Relaxed structures from a DFT study of CH3CCH adsorbed on Ir(111)

They can include metastable forms and reference structures, such as a clean host or a free molecule. Learned potentials proposed many of the starting structures, and made any amorphous part.

A slab (C3H4Ir96), relaxed in rev-vdW-DF2 with the first 64 atoms held:
103
Lattice="10.9144 0 0 -5.4572 9.4522 0 0 0 27.5" pbc="T T F"
Ir 1.364 0.788 6
Ir 4.093 0.788 6
Ir 6.822 0.788 6
Ir 9.55 0.788 6
Ir 0 3.151 6
Ir 2.729 3.151 6
Ir 5.457 3.151 6
Ir 8.186 3.151 6
Ir -1.364 5.514 6
Ir 1.364 5.514 6
Ir 4.093 5.514 6
Ir 6.822 5.514 6
Ir -2.729 7.877 6
Ir 0 7.877 6
Ir 2.729 7.877 6
Ir 5.457 7.877 6
Ir 0 0 8.228
Ir 2.729 0 8.228
Ir 5.457 0 8.228
Ir 8.186 0 8.228
Ir -1.364 2.363 8.228
Ir 1.364 2.363 8.228
Ir 4.093 2.363 8.228
Ir 6.822 2.363 8.228
Ir -2.729 4.726 8.228
Ir 0 4.726 8.228
Ir 2.729 4.726 8.228
Ir 5.457 4.726 8.228
Ir -4.093 7.089 8.228
Ir -1.364 7.089 8.228
Ir 1.364 7.089 8.228
Ir 4.093 7.089 8.228
Ir 0 1.575 10.456
Ir 2.729 1.575 10.456
Ir 5.457 1.575 10.456
Ir 8.186 1.575 10.456
Ir -1.364 3.938 10.456
Ir 1.364 3.938 10.456
Ir 4.093 3.938 10.456
Ir 6.822 3.938 10.456
Ir -2.729 6.301 10.456
Ir 0 6.301 10.456
Ir 2.729 6.301 10.456
Ir 5.457 6.301 10.456
Ir -4.093 8.665 10.456
Ir -1.364 8.665 10.456
Ir 1.364 8.665 10.456
Ir 4.093 8.665 10.456
Ir 1.364 0.788 12.684
Ir 4.093 0.788 12.684
Ir 6.822 0.788 12.684
Ir 9.55 0.788 12.684
Ir 0 3.151 12.684
Ir 2.729 3.151 12.684
Ir 5.457 3.151 12.684
Ir 8.186 3.151 12.684
Ir -1.364 5.514 12.684
Ir 1.364 5.514 12.684
Ir 4.093 5.514 12.684
Ir 6.822 5.514 12.684
Ir -2.729 7.877 12.684
Ir 0 7.877 12.684
Ir 2.729 7.877 12.684
Ir 5.457 7.877 12.684
Ir 0.005 0.015 14.896
Ir 2.734 0.006 14.909
Ir 8.186 0.005 14.905
Ir -1.352 2.37 14.903
Ir 1.365 2.374 14.898
Ir 4.095 2.365 14.895
Ir 6.829 2.367 14.896
Ir -2.712 4.725 14.909
Ir 0.003 4.722 14.906
Ir 2.72 4.721 14.906
Ir 5.459 4.729 14.905
Ir -4.08 7.091 14.898
Ir -1.351 7.081 14.907
Ir 1.355 7.077 14.915
Ir 4.087 7.091 14.894
Ir 0.004 9.446 14.899
Ir 0.014 1.568 17.077
Ir 2.741 1.58 17.084
Ir 5.472 1.569 17.08
Ir 8.196 1.578 17.082
Ir 4.123 3.932 17.084
Ir 6.811 3.932 17.082
Ir -2.764 6.333 17.067
Ir 2.786 6.329 17.061
Ir 5.467 6.311 17.078
Ir -4.089 8.674 17.082
Ir -1.348 8.67 17.084
Ir 1.371 8.668 17.084
Ir 4.11 8.674 17.08
Ir -1.399 3.925 17.163
Ir 1.418 3.921 17.186
Ir 0.015 6.303 17.224
C -0.69 4.928 18.778
C 0.719 4.912 18.826
H -1.32 5.251 19.616
H 2.536 5.607 19.793
C 1.525 5.255 20.044
H 1.015 6.027 20.644
H 1.632 4.347 20.661

A slab (C3H4Ir96), relaxed in rev-vdW-DF2 with the first 64 atoms held:
103
Lattice="10.9144 0 0 -5.4572 9.4522 0 0 0 27.5" pbc="T T F"
Ir 1.364 0.788 6
Ir 4.093 0.788 6
Ir 6.822 0.788 6
Ir 9.55 0.788 6
Ir 0 3.151 6
Ir 2.729 3.151 6
Ir 5.457 3.151 6
Ir 8.186 3.151 6
Ir -1.364 5.514 6
Ir 1.364 5.514 6
Ir 4.093 5.514 6
Ir 6.822 5.514 6
Ir -2.729 7.877 6
Ir 0 7.877 6
Ir 2.729 7.877 6
Ir 5.457 7.877 6
Ir 0 0 8.228
Ir 2.729 0 8.228
Ir 5.457 0 8.228
Ir 8.186 0 8.228
Ir -1.364 2.363 8.228
Ir 1.364 2.363 8.228
Ir 4.093 2.363 8.228
Ir 6.822 2.363 8.228
Ir -2.729 4.726 8.228
Ir 0 4.726 8.228
Ir 2.729 4.726 8.228
Ir 5.457 4.726 8.228
Ir -4.093 7.089 8.228
Ir -1.364 7.089 8.228
Ir 1.364 7.089 8.228
Ir 4.093 7.089 8.228
Ir 0 1.575 10.456
Ir 2.729 1.575 10.456
Ir 5.457 1.575 10.456
Ir 8.186 1.575 10.456
Ir -1.364 3.938 10.456
Ir 1.364 3.938 10.456
Ir 4.093 3.938 10.456
Ir 6.822 3.938 10.456
Ir -2.729 6.301 10.456
Ir 0 6.301 10.456
Ir 2.729 6.301 10.456
Ir 5.457 6.301 10.456
Ir -4.093 8.665 10.456
Ir -1.364 8.665 10.456
Ir 1.364 8.665 10.456
Ir 4.093 8.665 10.456
Ir 1.364 0.788 12.684
Ir 4.093 0.788 12.684
Ir 6.822 0.788 12.684
Ir 9.55 0.788 12.684
Ir 0 3.151 12.684
Ir 2.729 3.151 12.684
Ir 5.457 3.151 12.684
Ir 8.186 3.151 12.684
Ir -1.364 5.514 12.684
Ir 1.364 5.514 12.684
Ir 4.093 5.514 12.684
Ir 6.822 5.514 12.684
Ir -2.729 7.877 12.684
Ir 0 7.877 12.684
Ir 2.729 7.877 12.684
Ir 5.457 7.877 12.684
Ir 2.723 0.002 14.894
Ir 5.47 0.002 14.898
Ir -1.36 2.357 14.899
Ir 1.364 2.368 14.905
Ir 4.098 2.378 14.896
Ir 6.827 2.369 14.91
Ir -2.726 4.728 14.895
Ir 0.007 4.73 14.896
Ir 2.741 4.733 14.903
Ir 5.458 4.737 14.898
Ir -1.363 7.092 14.905
Ir 1.381 7.088 14.909
Ir 4.096 7.085 14.906
Ir 6.812 7.084 14.906
Ir 2.742 9.444 14.907
Ir 5.448 9.44 14.915
Ir 0.007 1.579 17.084
Ir 2.745 1.585 17.08
Ir 5.461 1.585 17.082
Ir 8.202 1.581 17.084
Ir -1.35 3.932 17.08
Ir 1.375 3.941 17.082
Ir 4.107 3.931 17.077
Ir 6.833 3.944 17.084
Ir -2.699 6.295 17.085
Ir -0.011 6.295 17.082
Ir -4.036 8.692 17.061
Ir -1.354 8.674 17.078
Ir 1.329 8.697 17.067
Ir 2.693 6.288 17.163
Ir 5.51 6.284 17.186
Ir 4.108 8.666 17.224
C 3.401 7.291 18.778
C 4.81 7.275 18.826
H 2.771 7.616 19.616
H -4.286 7.967 19.793
C 5.616 7.619 20.044
H 5.108 8.392 20.642
H 5.721 6.712 20.663

A slab (C3H4Ir96), relaxed in rev-vdW-DF2 with the first 64 atoms held:
103
Lattice="10.9144 0 0 -5.4572 9.4522 0 0 0 27.5" pbc="T T F"
Ir 1.364 0.788 6
Ir 4.093 0.788 6
Ir 6.822 0.788 6
Ir 9.55 0.788 6
Ir 0 3.151 6
Ir 2.729 3.151 6
Ir 5.457 3.151 6
Ir 8.186 3.151 6
Ir -1.364 5.514 6
Ir 1.364 5.514 6
Ir 4.093 5.514 6
Ir 6.822 5.514 6
Ir -2.729 7.877 6
Ir 0 7.877 6
Ir 2.729 7.877 6
Ir 5.457 7.877 6
Ir 0 0 8.228
Ir 2.729 0 8.228
Ir 5.457 0 8.228
Ir 8.186 0 8.228
Ir -1.364 2.363 8.228
Ir 1.364 2.363 8.228
Ir 4.093 2.363 8.228
Ir 6.822 2.363 8.228
Ir -2.729 4.726 8.228
Ir 0 4.726 8.228
Ir 2.729 4.726 8.228
Ir 5.457 4.726 8.228
Ir -4.093 7.089 8.228
Ir -1.364 7.089 8.228
Ir 1.364 7.089 8.228
Ir 4.093 7.089 8.228
Ir 0 1.575 10.456
Ir 2.729 1.575 10.456
Ir 5.457 1.575 10.456
Ir 8.186 1.575 10.456
Ir -1.364 3.938 10.456
Ir 1.364 3.938 10.456
Ir 4.093 3.938 10.456
Ir 6.822 3.938 10.456
Ir -2.729 6.301 10.456
Ir 0 6.301 10.456
Ir 2.729 6.301 10.456
Ir 5.457 6.301 10.456
Ir -4.093 8.665 10.456
Ir -1.364 8.665 10.456
Ir 1.364 8.665 10.456
Ir 4.093 8.665 10.456
Ir 1.364 0.788 12.684
Ir 4.093 0.788 12.684
Ir 6.822 0.788 12.684
Ir 9.55 0.788 12.684
Ir 0 3.151 12.684
Ir 2.729 3.151 12.684
Ir 5.457 3.151 12.684
Ir 8.186 3.151 12.684
Ir -1.364 5.514 12.684
Ir 1.364 5.514 12.684
Ir 4.093 5.514 12.684
Ir 6.822 5.514 12.684
Ir -2.729 7.877 12.684
Ir 0 7.877 12.684
Ir 2.729 7.877 12.684
Ir 5.457 7.877 12.684
Ir 0.001 0 14.907
Ir -1.358 2.361 14.894
Ir 1.366 2.363 14.907
Ir 4.092 2.355 14.896
Ir 6.823 2.355 14.9
Ir -2.721 4.728 14.897
Ir 0.003 4.733 14.895
Ir 2.724 4.728 14.902
Ir 5.456 4.726 14.895
Ir -4.087 7.093 14.896
Ir -1.348 7.09 14.911
Ir 1.357 7.092 14.909
Ir 4.088 7.091 14.901
Ir -2.711 9.443 14.927
Ir 0.01 9.437 14.908
Ir 2.729 9.449 14.891
Ir 0.003 1.573 17.083
Ir 2.734 1.577 17.084
Ir 5.457 1.624 17.072
Ir 8.199 1.58 17.075
Ir -1.36 3.927 17.074
Ir 1.361 3.942 17.082
Ir 4.094 3.939 17.079
Ir 6.829 3.931 17.078
Ir -2.777 6.273 17.066
Ir 2.751 6.287 17.088
Ir 5.455 6.3 17.079
Ir -4.091 8.659 17.083
Ir 4.089 8.667 17.079
Ir 0.005 6.27 17.186
Ir -1.383 8.671 17.243
Ir 1.402 8.673 17.166
C -0.519 7.363 18.831
C 0.171 8.59 18.777
H 0.206 9.308 19.606
H -2.046 6.152 19.792
C -1.225 6.838 20.045
H -0.5 6.274 20.656
H -1.622 7.668 20.653
